Relaxed structures: I-42m Cu2CdSnS4(001) on P63mc InN(10-10)

2 cells of Cu2CdSnS4(001) on 3 of InN(10-10), with [010] along [0001]; the film is strained by +2.9% and −4.5% in the plane and +1.2% along its normal. The learned potential PET-MAD placed the film on the substrate, for up to three pairs of terminations. DFT then relaxed up to 6 Å on each side of the interface, with the rest of the substrate held and the rest of the film rigid, and the same atoms of each slab alone.

The strained slab of I-42m Cu2CdSnS4(001) alone (10 Cd, 20 Cu, 40 S and 10 Sn atoms), relaxed in r2SCAN+rVV10:
80
Lattice="0 5.723 0 -10.6212 0 0 0 0 38.4" pbc="T T F"
Cu -9.961 0.37 6.603
Cu -4.649 0.37 6.603
S -6.037 1.972 6.66
S -0.727 1.972 6.66
S -8.572 4.492 6.66
S -3.26 4.492 6.66
Cd -7.302 0.369 8.213
Cd -1.992 0.368 8.213
Sn -9.958 3.231 8.217
Sn -4.647 3.231 8.217
S -8.665 1.859 9.759
S -3.354 1.859 9.759
S -5.937 4.604 9.759
S -0.626 4.604 9.76
Cu -9.955 0.369 10.927
Cu -4.644 0.369 10.927
Cu -7.3 3.231 10.997
Cu -1.989 3.23 10.997
S -6.012 1.742 12.17
S -0.701 1.742 12.17
S -8.588 4.719 12.17
S -3.277 4.719 12.17
Sn -7.3 0.369 13.712
Sn -1.99 0.369 13.712
Cd -9.957 3.232 13.695
Cd -4.646 3.232 13.695
S -8.598 1.752 15.238
S -3.287 1.752 15.238
S -6.004 4.71 15.241
S -0.693 4.71 15.241
Cu -7.3 3.23 16.429
Cu -1.99 3.23 16.429
Cu -9.953 0.37 16.474
Cu -4.643 0.37 16.474
S -5.933 1.857 17.663
S -0.622 1.857 17.663
S -8.667 4.604 17.663
S -3.356 4.604 17.663
Cd -7.302 0.371 19.189
Cd -1.991 0.371 19.189
Sn -9.956 3.231 19.205
Sn -4.645 3.231 19.205
S -8.659 1.849 20.734
S -3.348 1.849 20.734
S -5.942 4.614 20.732
S -0.631 4.614 20.732
Cu -9.956 0.368 21.922
Cu -4.645 0.368 21.922
Cu -7.298 3.232 21.968
Cu -1.987 3.232 21.968
S -6.012 1.742 23.157
S -0.701 1.742 23.157
S -8.588 4.719 23.156
S -3.277 4.719 23.156
Sn -7.3 0.369 24.698
Sn -1.99 0.369 24.698
Cd -9.957 3.232 24.682
Cd -4.646 3.232 24.682
S -8.598 1.752 26.225
S -3.287 1.752 26.225
S -6.004 4.71 26.227
S -0.693 4.71 26.227
Cu -7.295 3.224 27.415
Cu -1.985 3.224 27.415
Cu -9.948 0.365 27.468
Cu -4.638 0.365 27.468
S -5.93 1.851 28.631
S -0.62 1.851 28.631
S -8.661 4.603 28.631
S -3.35 4.603 28.631
Cd -7.302 0.37 30.194
Cd -1.991 0.37 30.194
Sn -9.955 3.231 30.177
Sn -4.644 3.231 30.177
S -8.569 1.975 31.725
S -3.258 1.975 31.725
S -6.025 4.489 31.724
S -0.714 4.489 31.724
Cu -9.958 0.376 31.779
Cu -4.647 0.376 31.779
